Relaxed structures from a DFT study of the reaction CH3(g) + H* → CH4(g) (abstraction by a radical) at a surface Al atom on H-covered AlN(0001)

They can include metastable forms and reference structures, such as a clean host or a free molecule. Learned potentials proposed many of the starting structures, and made any amorphous part.

A slab (Al48B3F9H17N48, net moment 1 μB), relaxed in r2SCAN+rVV10 with the first 45 atoms held:
125
Lattice="10.7519 0 0 -5.3759 9.3114 0 0 0 27.5" pbc="T T F"
F 3.006 1.156 6
F 8.248 2.026 6
F -0.502 3.026 6
F -2.37 4.259 6
F 2.872 5.129 6
F 4.874 6.13 6
F 3.006 7.363 6
F -2.504 8.233 6
F -0.502 9.234 6
B 3.584 0 6.457
B -1.792 3.104 6.457
B 3.584 6.208 6.457
H 8.96 0 6.987
H 0.896 1.552 6.987
H 6.272 1.552 6.987
H 3.584 3.104 6.987
H 0.896 4.656 6.987
H 6.272 4.656 6.987
H -1.792 6.208 6.987
H -4.48 7.76 6.987
H 0.896 7.76 6.987
N 3.584 0 7.997
N 8.96 0 7.997
N 0.896 1.552 7.997
N 6.272 1.552 7.997
N -1.792 3.104 7.997
N 3.584 3.104 7.997
N 0.896 4.656 7.997
N 6.272 4.656 7.997
N -1.792 6.208 7.997
N 3.584 6.208 7.997
N -4.48 7.76 7.997
N 0.896 7.76 7.997
Al 1.792 0 8.585
Al 7.168 0 8.585
Al -0.896 1.552 8.585
Al 4.48 1.552 8.585
Al 1.792 3.104 8.585
Al 7.168 3.104 8.585
Al -0.896 4.656 8.585
Al 4.48 4.656 8.585
Al -3.584 6.208 8.585
Al 1.792 6.208 8.585
Al -0.896 7.76 8.585
Al 4.48 7.76 8.585
N 7.168 0 10.46
N -0.894 1.548 10.473
N 4.482 1.556 10.473
N 1.791 3.104 10.459
N 7.164 3.103 10.473
N -0.895 4.66 10.473
N 4.483 4.652 10.473
N -3.584 6.208 10.46
N 1.787 6.208 10.472
N -0.893 7.755 10.473
N 4.482 7.764 10.473
N -3.589 9.31 10.472
Al 3.583 -0.001 11.087
Al 8.96 0 11.092
Al 0.896 1.551 11.088
Al 6.273 1.552 11.089
Al -1.791 3.104 11.089
Al 3.584 3.104 11.087
Al 0.896 4.657 11.088
Al 6.273 4.656 11.089
Al -1.792 6.208 11.091
Al 3.583 6.208 11.086
Al -4.481 7.759 11.091
Al 0.896 7.76 11.091
N 3.583 0 12.994
N 0.898 1.552 12.96
N 6.275 1.55 12.962
N -1.79 3.104 12.999
N 3.581 3.104 12.959
N 0.898 4.655 12.96
N 6.275 4.657 12.961
N -1.794 6.209 12.965
N 3.582 6.208 12.994
N 0.896 7.763 12.965
N 6.272 7.756 12.964
N 3.582 9.31 12.965
Al 7.168 0.001 13.616
Al -0.881 1.529 13.58
Al 4.492 1.573 13.573
Al 1.791 3.104 13.605
Al 7.144 3.104 13.579
Al 4.492 4.635 13.572
Al -0.881 4.679 13.58
Al -3.584 6.207 13.616
Al 1.767 6.209 13.579
Al -0.885 7.741 13.583
Al 4.491 7.778 13.583
Al -3.609 9.31 13.578
N 7.167 0.003 15.469
N -0.888 1.541 15.473
N 4.488 1.563 15.466
N 1.786 3.104 15.457
N 7.162 3.104 15.471
N 4.489 4.646 15.463
N -0.888 4.666 15.472
N 1.779 6.209 15.47
N 7.167 6.205 15.469
N -0.894 7.755 15.475
N 4.481 7.763 15.476
N -3.597 9.31 15.469
Al 3.58 0.006 15.768
Al -1.787 3.104 15.754
Al 3.58 6.201 15.77
Al 8.939 0 16.177
Al 6.282 1.538 16.175
Al 0.911 1.569 16.176
Al 3.555 3.105 16.18
Al 0.911 4.638 16.177
Al 6.282 4.67 16.174
Al -1.813 6.208 16.177
Al 6.281 7.74 16.175
Al 0.905 7.779 16.175
H 8.957 0.008 17.756
H 0.919 1.57 17.756
H 6.254 1.56 17.754
H 0.912 4.637 17.757
H 6.254 4.647 17.754
H -1.795 6.201 17.755
H -4.475 7.759 17.754
H 0.9 7.76 17.754
